Relaxed surfaces of Nb2Be3Pd (P63/mmc)

Miller indices refer to the conventional cell with roughly a = 4.9 Å, c = 7.3 Å. A slab's termination, or an adsorbate's site, needn't be the most stable one. Unless it was free, the lattice is the bulk crystal's, which may come from another functional.

A (0001) slab (24 Be, 16 Nb and 8 Pd atoms), relaxed in RPBE with the first 24 atoms held:
48
Lattice="4.8729 0 0 0 8.4428 0 0 0 28.4558" pbc="T T F"
Nb 2.436 1.406 6.305
Nb 0 5.627 6.305
Pd 2.436 4.219 6.546
Pd 0 8.441 6.546
Nb 0 2.812 7.255
Nb 2.436 7.034 7.255
Be 1.268 0.732 8.501
Be 3.605 0.732 8.501
Be 2.436 2.755 8.502
Be 1.169 4.954 8.501
Be 3.704 4.954 8.501
Be 0 6.977 8.502
Nb 0 2.814 9.897
Nb 2.436 7.035 9.897
Pd 0 0 10.423
Pd 2.436 4.221 10.423
Nb 2.436 1.407 10.948
Nb 0 5.629 10.948
Be 0 1.487 12.301
Be 1.149 3.479 12.301
Be 3.724 3.479 12.301
Be 2.436 5.708 12.301
Be 1.287 7.701 12.301
Be 3.585 7.701 12.301
Nb 2.436 1.409 13.613
Nb 0 5.63 13.613
Pd 0 0.001 14.2
Pd 2.436 4.222 14.2
Nb 0 2.815 14.665
Nb 2.436 7.037 14.665
Be 1.289 0.746 16.069
Be 3.584 0.746 16.069
Be 2.436 2.733 16.068
Be 1.147 4.968 16.069
Be 3.726 4.968 16.069
Be 0 6.955 16.068
Nb 0 2.815 17.427
Nb 2.436 7.037 17.427
Pd 0 0.001 17.937
Pd 2.436 4.222 17.937
Nb 2.436 1.409 18.518
Nb 0 5.63 18.518
Be 0 1.502 19.664
Be 1.137 3.472 19.664
Be 3.736 3.472 19.664
Be 2.436 5.724 19.664
Be 1.299 7.693 19.664
Be 3.574 7.693 19.664

A (0001) slab (24 Be, 16 Nb and 8 Pd atoms), relaxed in RPBE with the first 24 atoms held:
48
Lattice="4.8729 0 0 0 8.4428 0 0 0 28.4558" pbc="T T F"
Be 0 1.498 6.285
Be 1.139 3.471 6.284
Be 3.734 3.471 6.284
Be 2.436 5.719 6.285
Be 1.297 7.692 6.284
Be 3.576 7.692 6.284
Nb 2.436 1.406 7.424
Nb 0 5.628 7.424
Pd 2.436 4.22 8.02
Pd 0 8.442 8.02
Nb 0 2.813 8.514
Nb 2.436 7.035 8.514
Be 1.287 0.742 9.897
Be 3.585 0.742 9.897
Be 2.436 2.734 9.897
Be 1.149 4.963 9.897
Be 3.724 4.963 9.897
Be 0 6.956 9.897
Nb 0 2.814 11.251
Nb 2.436 7.035 11.251
Pd 0 0 11.776
Pd 2.436 4.221 11.776
Nb 2.436 1.407 12.301
Nb 0 5.629 12.301
Be 0 1.482 13.651
Be 1.154 3.479 13.652
Be 3.719 3.479 13.652
Be 2.436 5.704 13.651
Be 1.283 7.701 13.652
Be 3.59 7.701 13.652
Nb 2.436 1.407 14.963
Nb 0 5.628 14.963
Pd 0 0 15.568
Pd 2.436 4.222 15.568
Nb 0 2.814 16.024
Nb 2.436 7.035 16.024
Be 1.273 0.736 17.452
Be 3.6 0.736 17.452
Be 2.436 2.751 17.451
Be 1.164 4.957 17.452
Be 3.709 4.957 17.452
Be 0 6.972 17.451
Nb 0 2.814 18.686
Nb 2.436 7.035 18.686
Pd 0 -0.001 19.405
Pd 2.436 4.221 19.405
Nb 2.436 1.407 19.639
Nb 0 5.629 19.639

A (0001) slab with S added as an adsorbate (48 Be, 32 Nb, 16 Pd and 1 S atoms), relaxed in RPBE with the first 48 atoms held:
97
Lattice="-9.7458 0 0 -4.8729 -8.4428 0 0 0 28.4558" pbc="T T F"
Nb -12.182 -7.037 6.305
Nb -7.309 -7.037 6.305
Nb -9.746 -2.816 6.305
Nb -4.873 -2.816 6.305
Pd -12.182 -4.224 6.546
Pd -7.309 -4.224 6.546
Pd -9.746 -0.002 6.546
Pd -4.873 -0.002 6.546
Nb -9.746 -5.631 7.255
Nb -4.873 -5.631 7.255
Nb -7.309 -1.409 7.255
Nb -2.436 -1.409 7.255
Be -13.351 -7.711 8.501
Be -11.014 -7.711 8.501
Be -8.478 -7.711 8.501
Be -6.141 -7.711 8.501
Be -12.182 -5.687 8.502
Be -7.309 -5.687 8.502
Be -10.914 -3.489 8.501
Be -8.577 -3.489 8.501
Be -6.041 -3.489 8.501
Be -3.704 -3.489 8.501
Be -9.746 -1.466 8.502
Be -4.873 -1.466 8.502
Nb -9.746 -5.629 9.897
Nb -4.873 -5.629 9.897
Nb -7.309 -1.407 9.897
Nb -2.436 -1.407 9.897
Pd -7.309 -4.221 10.423
Pd -2.436 -4.221 10.423
Pd -4.873 0 10.423
Pd 0 0 10.423
Nb -12.182 -7.035 10.948
Nb -7.309 -7.035 10.948
Nb -9.746 -2.814 10.948
Nb -4.873 -2.814 10.948
Be -9.746 -6.956 12.301
Be -4.873 -6.956 12.301
Be -10.895 -4.963 12.301
Be -8.597 -4.963 12.301
Be -6.022 -4.963 12.301
Be -3.724 -4.963 12.301
Be -7.309 -2.734 12.301
Be -2.436 -2.734 12.301
Be -8.458 -0.742 12.301
Be -6.16 -0.742 12.301
Be -3.585 -0.742 12.301
Be -1.287 -0.742 12.301
Nb -12.18 -7.037 13.598
Nb -7.313 -7.031 13.61
Nb -9.744 -2.813 13.617
Nb -4.879 -2.813 13.618
Pd -4.873 -8.44 14.194
Pd -12.18 -4.221 14.197
Pd -7.314 -4.218 14.2
Pd -4.873 0 14.196
Nb -4.866 -5.628 14.645
Nb -9.759 -5.629 14.669
Nb -7.313 -1.397 14.659
Nb -2.438 -1.41 14.669
Be -6.176 -7.693 16.041
Be -13.322 -7.685 16.066
Be -11.03 -7.707 16.07
Be -8.463 -7.701 16.059
Be -12.19 -5.691 16.086
Be -7.313 -5.707 16.054
Be -10.924 -3.494 16.106
Be -8.62 -3.476 16.064
Be -6 -3.468 16.054
Be -3.707 -3.482 16.08
Be -9.749 -1.502 16.05
Be -4.87 -1.497 16.078
Nb -9.758 -5.643 17.397
Nb -4.85 -5.643 17.379
Nb -7.303 -1.374 17.438
Nb -2.446 -1.415 17.424
Pd -7.305 -4.202 17.895
Pd -4.875 0 17.95
Pd -0.004 -0.006 17.899
Pd -12.194 -4.247 18.035
Nb -12.195 -7.044 18.511
Nb -7.282 -7.037 18.468
Nb -4.85 -2.869 18.529
Nb -9.733 -2.762 18.52
Be -9.607 -6.899 19.598
Be -6.061 -4.986 19.63
Be -10.733 -4.852 19.631
Be -8.553 -4.934 19.637
Be -6.09 -0.894 19.631
Be -5.062 -7.005 19.744
Be -3.835 -5.089 19.744
Be -7.329 -2.724 19.663
Be -2.377 -2.697 19.683
Be -3.578 -0.762 19.656
Be -8.489 -0.69 19.74
Be -1.292 -0.72 19.667
S -13.049 -7.082 20.84

A (0001) slab with S added as an adsorbate (48 Be, 32 Nb, 16 Pd and 1 S atoms), relaxed in RPBE with the first 48 atoms held:
97
Lattice="-9.7458 0 0 -4.8729 -8.4428 0 0 0 28.4558" pbc="T T F"
Be -9.746 -6.945 6.285
Be -4.873 -6.945 6.285
Be -10.885 -4.972 6.284
Be -8.607 -4.972 6.284
Be -6.012 -4.972 6.284
Be -3.734 -4.972 6.284
Be -7.309 -2.724 6.285
Be -2.436 -2.724 6.285
Be -8.449 -0.75 6.284
Be -6.17 -0.75 6.284
Be -3.576 -0.75 6.284
Be -1.297 -0.75 6.284
Nb -12.182 -7.037 7.424
Nb -7.309 -7.037 7.424
Nb -9.746 -2.815 7.424
Nb -4.873 -2.815 7.424
Pd -7.309 -4.223 8.02
Pd -2.436 -4.223 8.02
Pd -4.873 -0.001 8.02
Pd 0 -0.001 8.02
Nb -9.746 -5.63 8.514
Nb -4.873 -5.63 8.514
Nb -7.309 -1.408 8.514
Nb -2.436 -1.408 8.514
Be -13.331 -7.701 9.897
Be -11.033 -7.701 9.897
Be -8.458 -7.701 9.897
Be -6.16 -7.701 9.897
Be -12.182 -5.708 9.897
Be -7.309 -5.708 9.897
Be -10.895 -3.479 9.897
Be -8.597 -3.479 9.897
Be -6.022 -3.479 9.897
Be -3.724 -3.479 9.897
Be -9.746 -1.487 9.897
Be -4.873 -1.487 9.897
Nb -9.746 -5.629 11.251
Nb -4.873 -5.629 11.251
Nb -7.309 -1.407 11.251
Nb -2.436 -1.407 11.251
Pd -7.309 -4.221 11.776
Pd -2.436 -4.221 11.776
Pd -4.873 0 11.776
Pd 0 0 11.776
Nb -12.182 -7.035 12.301
Nb -7.309 -7.035 12.301
Nb -9.746 -2.814 12.301
Nb -4.873 -2.814 12.301
Be -3.72 -4.961 13.649
Be -6.155 -0.742 13.649
Be -9.742 -6.957 13.654
Be -4.874 -6.963 13.652
Be -10.894 -4.962 13.654
Be -8.596 -4.965 13.653
Be -6.03 -4.965 13.651
Be -7.313 -2.742 13.651
Be -2.434 -2.736 13.651
Be -8.465 -0.741 13.652
Be -3.585 -0.741 13.651
Be -1.288 -0.744 13.65
Nb -12.174 -7.031 14.955
Nb -7.31 -7.039 14.968
Nb -9.749 -2.814 14.968
Nb -4.874 -2.815 14.958
Pd -7.318 -4.226 15.566
Pd -2.437 -4.222 15.564
Pd -4.873 -0.001 15.564
Pd 0.001 0 15.572
Nb -4.875 -5.627 16.015
Nb -7.309 -1.41 16.015
Nb -2.427 -1.402 15.988
Nb -9.742 -5.626 16.057
Be -13.329 -7.698 17.423
Be -11.023 -7.708 17.434
Be -12.184 -5.696 17.434
Be -6.055 -3.497 17.446
Be -3.723 -3.489 17.439
Be -4.883 -1.481 17.439
Be -8.471 -7.722 17.471
Be -6.146 -7.721 17.472
Be -7.323 -5.715 17.474
Be -10.921 -3.478 17.471
Be -8.609 -3.487 17.474
Be -9.757 -1.464 17.472
Nb -9.759 -5.637 18.697
Nb -4.9 -5.614 18.658
Nb -7.31 -1.438 18.659
Nb -2.468 -1.426 18.712
Pd -14.464 -8.353 19.432
Pd -7.361 -4.251 19.394
Pd -2.454 -4.253 19.378
Pd -4.909 0 19.378
Nb -12.168 -7.027 19.62
Nb -4.91 -2.836 19.627
Nb -7.27 -7.115 19.729
Nb -9.795 -2.74 19.729
S -1.46 -0.845 20.911
